Relaxed structures: amorphous Sb36In17Te47

A learned potential made each cell by melting and quenching, and DFT then relaxed it at 0 K.

A cell of the glass, with its volume free (In17Sb35Te46), relaxed in r2SCAN+rVV10:
98
Lattice="14.9934 0 0 0 14.9934 0 0 0 14.9934" pbc="T T T"
Te 11.373 2.569 0.043
Te 8.871 13.793 0.486
Te 7.035 2.074 0.643
Sb 13.644 9.314 0.712
Te 8.096 9.281 0.849
Sb 1.638 13.763 0.921
In 12.998 4.797 0.965
Te 2.552 9.919 1.157
Sb 10.244 11.281 1.535
Te 2.954 3.708 1.565
Sb 5.905 4.507 1.823
In 10.638 0.492 1.982
Te 12.565 13.377 2.002
Te 9.027 5.293 2.15
Sb 0.346 11.444 2.125
Sb 0.691 7.413 2.441
Te 5.978 11.657 2.745
In 6.777 14.781 2.871
In 9.311 7.95 2.992
Sb 3.369 14.654 3.131
Te 11.888 9.19 3.229
Te 13.895 5.391 3.494
In 4.076 9.721 3.524
Te 13.946 1.776 3.578
In 2.708 5.816 3.587
Te 5.396 7.145 3.624
Te 9.346 1.91 3.974
Sb 2.642 2.307 4.059
Te 5.38 2.937 4.735
Te 9.787 12.64 4.708
Sb 0.208 9.166 4.816
Sb 1.587 13.19 4.87
Sb 13.849 14.335 4.985
In 7.336 11.231 5.098
In 11.964 2.706 5.489
Te 8.344 8.595 5.584
Te 10.432 5.051 5.862
Sb 4.37 5.348 5.943
Sb 2.694 10.263 5.916
Sb 10.81 10.236 6.101
In 8.737 0.071 6.153
Sb 5.773 14.913 6.33
Te 0.268 7.085 6.811
Te 13.736 11.436 7.05
Te 14.519 3.369 7.06
Sb 2.433 14.76 7.131
Te 5.759 12.225 7.21
Te 11.306 0.535 7.377
Sb 14.67 0.521 7.535
Te 8.019 3.084 7.679
Sb 11.697 6.71 7.763
Sb 3.329 8.089 7.812
Te 3.559 3.114 8.152
Sb 7.091 5.813 8.285
Te 5.992 8.823 8.499
Te 9.366 10.749 8.494
In 14.633 9.22 8.603
Sb 5.922 1.528 8.805
In 2.014 12.656 9.058
Sb 13.063 4.559 9.254
In 11.83 11.716 9.455
Sb 10.831 2.709 9.651
In 9.512 6.851 9.653
In 13.088 14.186 9.719
Te 2.198 9.861 9.767
Sb 8.395 13.758 9.806
Te 12.541 9.04 10.467
Sb 6.283 11.93 10.57
In 3.769 4.206 10.731
Te 4.273 13.875 10.678
Te 6.418 5.243 11.013
Te 2.088 6.386 11.11
In 6.136 8.151 11.253
Te 0.108 12.698 11.278
Te 12.765 1.431 11.429
Te 8.148 1.132 11.506
Te 10.671 4.895 11.633
Te 8.834 8.623 11.84
Te 10.01 12.529 11.822
Sb 1.416 0.491 12.327
Sb 13.376 6.647 12.309
Te 3.515 2.545 13.025
Te 4.555 9.665 13.009
Sb 2.725 13.01 13.133
In 5.886 1.005 13.173
Te 0.281 8.763 13.23
Sb 10.821 14.88 13.229
Sb 6.718 11.493 13.441
Sb 8.949 3.551 13.792
Te 14.906 4.465 13.792
Sb 1.902 6.532 13.971
Te 11.672 10.695 14.094
Sb 13.296 13.503 14.218
Te 5.649 6.005 14.438
Sb 8.531 6.505 14.528
Te 5.157 13.624 14.581
Te 11.776 7.031 14.677
Sb 0.012 0.864 14.866

A cell of the glass, with its volume free (In17Sb37Te48), relaxed in r2SCAN+rVV10:
102
Lattice="15.1181 0 0 0 15.1181 0 0 0 15.1181" pbc="T T T"
Sb 7.901 14.567 0.04
Te 12.102 14.153 0.17
Te 5.93 1.518 0.31
Te 8.964 11.054 0.405
In 13.716 1.805 0.485
Te 4.227 4.596 0.542
Te 14.04 7.001 0.452
Sb 11.89 4.21 0.565
Te 9.447 2.686 0.698
Te 1.364 13.935 0.689
Te 8.036 6.993 0.934
In 14.157 12.305 1.029
Te 1.185 2.989 1.149
In 6.535 9.703 1.348
Sb 2.45 7.305 1.423
Te 1.764 10.105 1.417
In 10.993 9.28 1.515
Te 5.133 12.347 1.775
Sb 8.001 13.085 2.515
Sb 5.956 5.108 2.732
Te 10.931 13.805 2.708
Te 13.062 10.552 3.033
Sb 1.686 0.24 3.099
In 4.636 1.021 3.073
Te 4.755 7.798 3.09
In 14.95 4.261 3.257
Sb 12.048 4.603 3.408
Te 13.586 1.235 3.517
Sb 10.632 1.423 3.644
Te 0.662 7.034 3.578
Sb 10.7 7.208 3.644
Sb 3.484 11.031 3.769
Te 7.468 0.571 3.899
Te 8.05 9.74 4.052
Te 4.522 3.547 4.603
Te 1.544 12.89 4.662
Sb 8.09 6.479 5.023
Sb 10.758 11.413 5.067
Sb 8.672 3.68 5.614
Te 1.072 3.214 5.671
Sb 11.454 8.728 6.049
Sb 1.869 5.933 6.203
Te 2.272 9.252 6.155
Te 5.19 12.031 6.172
In 6.366 9.485 6.305
Te 10.956 0.557 6.389
In 13.427 2.431 6.384
Te 13.126 12.451 6.483
Sb 14.491 9.602 6.602
Te 14.206 6.527 6.689
In 8.053 15.04 6.736
Te 5.32 6.832 6.814
Te 11.006 4.466 7.032
Te 5.135 0.553 7.076
Te 8.808 12.33 7.313
Sb 9.469 7.226 7.548
Sb 6.518 3.339 7.667
Sb 2.852 11.527 7.772
Te 0.241 14.466 8.442
In 11.288 12.652 8.63
Te 7.814 9.334 8.788
Te 8.151 1.535 9.237
In 10.956 2.5 9.249
Te 2.348 5.609 9.15
Te 13.94 2.764 9.256
In 14.561 5.537 9.389
Sb 5.872 7.381 9.548
Sb 14.734 9.779 9.473
Sb 4.21 14.419 9.503
Sb 2.014 1.203 9.569
Te 7.894 5.212 9.742
Te 4.309 10.067 9.795
Te 11.35 10.086 9.796
In 2.04 8.356 9.883
Te 11.675 14.848 10.323
Sb 10.951 6.44 10.409
In 0.334 12.442 10.406
Sb 4.714 3.307 10.831
Te 7.714 13.092 11.323
Sb 13.54 7.353 11.395
Sb 5.795 0.67 11.497
Te 11.128 3.855 11.841
Sb 8.935 7.932 11.957
Te 2.627 12.533 12.172
Sb 6.903 4.4 12.322
Sb 10.231 10.464 12.349
Te 13.366 12.786 12.331
Sb 1.487 0.998 12.458
Te 2.592 3.647 12.626
Sb 9.796 14.519 12.56
Te 13.943 1.949 12.697
Te 2.142 7.443 12.695
In 8.91 2.234 12.969
Sb 14.958 5.655 13.277
In 2.347 10.169 13.728
Te 5.286 9.179 13.838
Te 14.324 10.611 13.814
Sb 6.189 12.652 13.81
Sb 4.232 14.844 13.784
Sb 9.853 6.128 14.079
Sb 11.851 8.326 14.07
In 5.876 6.431 14.198

A cell of the glass, with its volume free (In17Sb35Te46), relaxed in r2SCAN+rVV10:
98
Lattice="15.0565 0 0 0 15.0565 0 0 0 15.0565" pbc="T T T"
Te 12.978 0.935 0.045
Sb 4.074 7.005 0.017
Sb 12.867 9.594 0.096
Sb 4.52 14.263 0.514
Sb 8.233 2.067 0.777
Te 6.198 5.314 0.908
Te 1.893 0.964 1.181
Sb 3.902 3.148 1.201
Sb 1.261 8.538 1.23
Sb 3.996 9.326 1.75
Sb 10.503 10.081 1.663
Sb 0.039 11.112 1.894
In 9.834 14.954 1.903
In 12.056 4.368 1.967
Sb 5.841 1.174 2.21
Te 7.199 9.067 2.334
Sb 9.97 7.373 2.607
Te 12.794 6.944 2.711
Sb 14.278 0.7 2.896
Te 4.147 12.824 2.978
Te 14.453 3.483 3.264
Te 9.695 3.845 3.445
Te 7.833 13.431 3.431
Te 1.239 6.994 3.577
Sb 5.633 5.527 3.791
Sb 1.47 12.761 3.813
Te 13.235 10.465 3.973
Te 11.621 0.243 4.123
Te 3.401 3.813 4.236
Sb 3.929 7.943 4.274
In 8.584 10.7 4.307
Te 2.369 10.668 5.486
In 12.605 12.881 5.48
Te 7.239 2.289 5.577
Te 9.947 8.017 5.565
Te 0.75 0.759 5.667
In 0.023 9.013 5.65
Te 6.074 10.339 5.728
Sb 10.771 4.974 5.871
Sb 8.645 14.373 6.024
Sb 4.164 14.38 6.233
In 14.675 3.498 6.322
Sb 4.615 2.198 6.427
Te 10.123 11.857 6.526
Te 14.086 6.564 6.758
In 7.42 8.186 6.878
Te 5.762 5.827 6.975
Te 12.172 2.628 7.403
In 8.323 4.363 7.422
Sb 14.107 14.39 7.451
Sb 6.459 13.294 7.607
Te 13.661 10.436 7.926
Te 1.875 4.099 8.201
Sb 0.955 12.376 8.31
Te 2.824 8.756 8.51
Sb 9.437 1.487 8.735
In 0.935 6.668 8.837
Te 2.758 14.84 8.795
Te 11.183 6.421 8.857
Sb 11.041 14.115 9.165
In 4.952 7.102 9.453
Te 7.434 8.446 9.703
Te 5.678 2.661 9.76
Sb 7.041 0.052 9.876
In 12.712 8.678 9.911
In 12.433 3.957 10.044
Sb 8.761 5.607 10.143
Te 4.66 11.447 10.642
Te 9.014 12.674 10.598
In 2.844 3.064 10.731
Sb 0.104 12.07 11.038
Te 9.903 2.932 11.087
Sb 4.31 14.19 11.086
Te 14.891 7.542 11.32
Sb 2.122 9.958 11.398
Te 0.497 1.576 11.48
Te 12.369 15.047 11.452
Te 3.95 5.579 11.623
Te 10.673 9.577 11.619
Sb 6.311 3.6 12.396
In 13.351 5.019 12.61
In 9.853 14.553 12.617
Sb 1.488 14.006 12.714
Te 5.649 8.335 13.137
Te 7.481 0.863 13.304
Sb 11.681 7.618 13.364
Sb 12.6 11.95 13.438
Te 4.115 2.172 13.456
In 4.958 11.023 13.531
Te 2.205 11.292 14.155
In 0.328 2.334 14.281
Te 11.306 3.816 14.358
Te 0.472 5.07 14.392
Te 9.28 6.766 14.583
Sb 8.352 9.489 14.845
Te 10.318 12.946 14.877
Sb 14.54 13.563 14.898
Te 6.752 12.52 15.022

A cell of the glass, with its volume free (In17Sb37Te48), relaxed in r2SCAN+rVV10:
102
Lattice="15.2149 0 0 0 15.2149 0 0 0 15.2149" pbc="T T T"
Te 13.576 0.692 0.327
Te 1.097 9.557 0.466
Sb 6.673 2.392 0.804
Te 12.652 7.516 0.799
Te 10.858 3.958 0.921
Sb 4.485 0.407 1.093
In 6.791 6.48 1.062
Te 3.775 5.566 1.152
Te 12.535 12.059 1.162
Te 2.051 13.161 1.308
In 0.603 2.039 1.455
Sb 6.005 11.644 1.582
Sb 9.449 8.96 1.933
In 14.489 5.795 2.072
Te 9.422 15.169 2.364
In 14.873 12.667 2.596
Sb 11.645 2.125 2.91
Sb 12.17 9.374 2.918
Te 2.903 1.803 3.023
Sb 8.483 11.403 3.048
In 8.777 5.563 3.131
In 11.425 13.443 3.409
Te 5.943 14.103 3.396
Te 4.361 10.112 3.538
Te 14.203 3.489 3.62
Te 1.303 7.095 3.591
In 3.415 12.878 3.743
Te 5.958 4.095 3.794
Te 13.86 14.816 4.262
Te 0.156 10.634 4.57
Te 12.005 6.985 4.71
In 6.84 10.124 5
Sb 1.852 4.696 5.082
Sb 7.705 2.299 5.178
Sb 10.327 3.542 5.164
Te 7.77 7.41 5.405
Te 11.436 11.585 5.626
In 14.55 8.012 5.799
Te 4.875 0.81 5.991
Sb 4.574 5.421 5.953
Te 2.151 13.649 6.105
Sb 8.866 14.572 6.14
In 14.225 12.642 6.187
Te 2.861 8.822 6.598
Sb 11.067 1.19 6.781
Sb 10.231 8.139 6.776
Te 0.47 1.701 7.049
In 3.476 11.475 7.241
Sb 13.711 3.641 7.327
Te 6.359 11.63 7.429
Te 0.512 5.75 7.451
Sb 4.223 3.153 7.655
Sb 9.888 12.509 7.936
Sb 6.614 15.022 7.934
Sb 7.08 2.836 7.999
Te 13.206 9.328 8.01
Te 10.488 5.71 8.271
Te 14.357 13.835 8.68
In 7.731 8.995 8.752
Sb 7.315 5.709 9.061
Te 9.987 2.018 9.253
Te 4.441 5.651 9.481
Sb 2.884 8.492 9.456
Sb 1.673 2.285 9.605
In 15.196 8.536 9.829
Sb 12.302 12.345 9.753
Te 2.262 11.335 9.864
Te 3.095 15.089 9.903
Sb 12.934 3.485 10.18
Sb 9.039 14.566 10.386
In 11.54 7.052 10.578
Te 10.296 9.581 10.643
Te 5.686 9.15 10.936
Sb 5.136 11.894 10.893
Te 14.149 5.993 11.045
Te 14.681 1.633 11.3
Te 5.77 2.527 11.316
Sb 8.087 4.343 11.591
Te 11.493 14.285 11.762
In 2.781 4.377 11.872
Te 8.053 12.05 11.93
Sb 6.825 0.054 12.217
Te 13.956 9.75 12.267
Te 2.405 7.46 12.508
In 2.425 14.481 12.582
Sb 8.709 8.52 12.795
Te 10.407 6.201 13.043
Sb 1.355 10.922 12.985
Te 15.137 13.307 13.113
Te 6.472 6 13.225
Te 4.177 12.395 13.502
Sb 8.535 1.553 13.939
Sb 15.012 7.628 13.892
Te 2.583 1.528 14.202
Sb 4.826 3.804 14.183
Sb 12.897 3.093 14.259
Sb 10.302 10.148 14.646
Sb 8.416 12.356 14.714
Te 0.226 4.412 14.942
Sb 10.274 14.621 14.895
Te 6.055 9.164 15.046
In 3.487 8.061 15.06

A cell of the glass, with its volume free (In17Sb35Te46), relaxed in r2SCAN+rVV10:
98
Lattice="15.0006 0 0 0 15.0006 0 0 0 15.0006" pbc="T T T"
Sb 3.526 5.345 0.089
Te 2.073 1.027 0.385
Te 6.712 2.78 0.402
Te 2.4 7.895 0.365
Sb 8.47 13.505 0.726
Sb 6.002 7.953 0.819
Te 0.475 11.695 0.817
Sb 6.075 0.057 0.879
Te 13.407 1.882 1.069
Sb 12.764 12.411 1.103
In 8.637 7.04 1.236
Sb 10.618 2.096 1.261
Sb 13.552 4.877 1.433
Te 9.892 9.662 1.581
Sb 4.252 12.476 1.632
Te 13.725 7.931 1.868
Sb 1.789 13.903 2.325
Sb 1.104 4.468 2.743
Sb 6.673 10.039 2.711
Sb 4.594 6.862 3.175
Te 9.932 0.006 3.352
Sb 0.947 7.266 3.549
Te 3.917 10.457 3.509
Sb 6.397 0.709 3.697
Sb 8.007 3.846 3.82
Te 5.157 4.174 3.75
In 11.563 8.986 3.804
Te 13.059 11.488 3.847
Te 11.711 4.209 3.948
Te 3.602 0.672 4.176
Te 8.734 6.588 4.194
Te 13.989 0.711 4.517
Sb 6.48 8.154 4.917
In 10.646 12.597 4.926
Te 6.89 13.295 5.026
In 14.697 3.684 5.23
In 11.971 6.715 5.347
Te 1.501 12.453 5.446
Sb 11.178 1.619 5.461
Te 9.251 10.268 5.661
Te 14.728 6.576 6.09
In 4.159 13.41 6.068
Te 8.45 2.749 6.403
Te 3.695 6.742 6.749
Sb 13.906 13.946 6.689
Te 1.94 2.601 6.965
Sb 4.402 4.036 7.092
Te 13.289 10.321 7.186
Te 10.911 14.168 7.259
Sb 1.615 10.392 7.429
Te 4.504 10.693 7.499
In 7.602 14.931 7.666
Te 12.89 3.085 7.802
Sb 8.225 5.923 8.009
Te 10.987 6.575 8.016
In 10.645 9.575 8.087
Te 4.492 14.918 8.458
Sb 14.323 0.799 8.863
Te 7.269 8.307 9.205
Te 7.833 12.168 9.269
In 2.697 6.703 9.367
In 10.182 1.956 9.456
Te 1.104 12.317 9.471
In 4.975 12.414 9.725
Sb 13.439 11.367 9.844
In 1.661 2.975 9.857
Te 14.926 7.032 9.902
Te 4.208 4.332 10.009
In 14.211 4.289 10.239
Sb 12.44 14.176 10.423
Te 8.267 4.502 10.464
Sb 9.569 9.664 10.84
Te 3.399 8.958 11.025
Sb 8.78 14.098 11.133
Te 2.027 0.482 11.259
Te 6.609 0.997 11.291
Te 12.099 3.071 11.743
In 5.91 7.852 11.745
Te 11.627 7.856 11.749
In 10.435 5.385 12.083
Te 14.528 9.944 12.612
Sb 4.972 12.789 12.618
In 1.374 7.536 12.669
Te 10.866 11.661 12.749
Sb 1.893 4.593 12.879
Sb 0.844 12.397 13.013
Sb 4.257 0.537 13.203
Sb 8.324 2.42 13.168
Te 5.734 5.452 13.189
In 7.812 12.291 13.243
Sb 13.442 14.044 13.15
Sb 0.05 1.458 13.33
Te 7.621 9.411 13.387
Te 14.323 5.521 13.682
Sb 10.054 0.267 14.081
Te 3.755 10.858 14.289
Sb 12.118 9.887 14.65
Te 10.238 5.088 14.936

A cell of the glass, with its volume free (In17Sb37Te48), relaxed in r2SCAN+rVV10:
102
Lattice="15.0794 0 0 0 15.0794 0 0 0 15.0794" pbc="T T T"
In 6.581 4.914 0.021
Sb 6.196 13.143 0.103
Sb 3.243 13.905 0.147
Te 5.693 2.273 0.198
In 8.988 1.781 0.393
Te 11.556 0.281 0.683
Te 13.447 5.469 0.894
Sb 8.294 10.757 0.912
In 10.642 6.025 1.433
Sb 14.83 0.595 1.589
Sb 3.6 11.391 1.601
Te 0.44 8.499 1.741
In 10.201 8.8 1.81
Te 12.262 10.871 1.78
Sb 5.142 8.46 1.938
Te 2.387 5.133 2.043
In 4.015 2.833 2.336
Te 7.122 6.371 2.391
Te 2.597 0.246 2.571
Sb 6.575 14.441 2.632
Sb 0.975 11.068 2.841
Te 8.643 2.346 3.205
Te 12.712 2.937 3.317
Te 9.146 13.129 3.259
In 11.16 0.423 3.571
Sb 3.239 7.256 3.833
Sb 10.348 4.433 3.87
Sb 6.583 10.131 3.91
Sb 4.942 12.51 4.001
Te 13.67 13.918 4.127
Te 9.827 9.01 4.763
Sb 11.777 11.935 4.815
Sb 12.48 7.942 4.864
Te 4.9 3.195 5.002
Sb 5.561 6.014 5.17
Te 0.609 5.57 5.33
In 2.217 10.259 5.384
Te 0.985 1.495 5.61
In 13.936 3.419 5.842
Te 7.221 0.273 5.858
Te 13.723 10.235 6.045
Sb 8.168 12.671 6.002
Te 4.94 9.38 6.128
Sb 8.74 6.359 6.194
Sb 4.538 14.641 6.493
Sb 10.739 13.881 6.734
In 2.49 3.822 6.857
Te 1.515 12.766 7.037
Te 11.892 6.436 7.157
Sb 14.383 14.834 7.195
Te 8.384 3.646 7.378
Te 12.257 2.173 7.755
In 14.722 6.775 7.823
Te 4.349 5.958 7.881
Te 1.57 8.937 8.007
Sb 7.383 7.959 8.21
Te 5.873 12.861 8.281
Sb 9.647 9.883 8.526
Te 4.302 1.692 8.569
Sb 11.809 12.281 8.833
In 14.683 11.517 8.93
In 6.094 3.995 9.038
Te 0.762 4.501 9.212
Te 8.852 0.529 9.293
Te 0.755 0.574 9.538
Sb 9.987 4.569 9.573
Sb 3.407 11.973 9.754
Te 13.596 8.79 9.988
In 6.11 0.139 10.198
In 13.767 2.434 10.179
Te 5.073 9.478 10.353
Te 7.851 6.263 10.48
In 2.707 7.844 10.499
Sb 10.877 8.096 10.475
Te 8.367 11.421 10.572
Sb 10.41 13.6 10.995
Sb 2.873 5.049 11.2
Sb 9.269 2.387 11.437
Te 0.849 11.902 11.475
Te 6.476 2.789 11.667
Te 12.901 4.69 11.72
Te 4.239 13.748 11.784
Te 12.511 0.609 12.095
Sb 0.427 8.587 12.218
In 0.051 14.561 12.298
Te 1.896 1.58 12.845
Sb 10.235 9.731 12.774
Te 12.176 11.865 12.768
Sb 5.642 10.785 12.885
Sb 0.846 5.857 13.136
Te 5.071 6.285 13.138
Te 8.24 14.565 13.744
Te 3.023 10.117 13.843
Te 12.213 7.835 13.873
Sb 12.836 3.263 14.192
Te 7.232 8.798 14.174
Te 9.333 4.466 14.332
Sb 13.935 9.913 14.739
Sb 0.559 2.859 14.908
Sb 2.904 7.199 14.864
In 10.481 12.651 15.076
Te 15.059 13.39 15.064
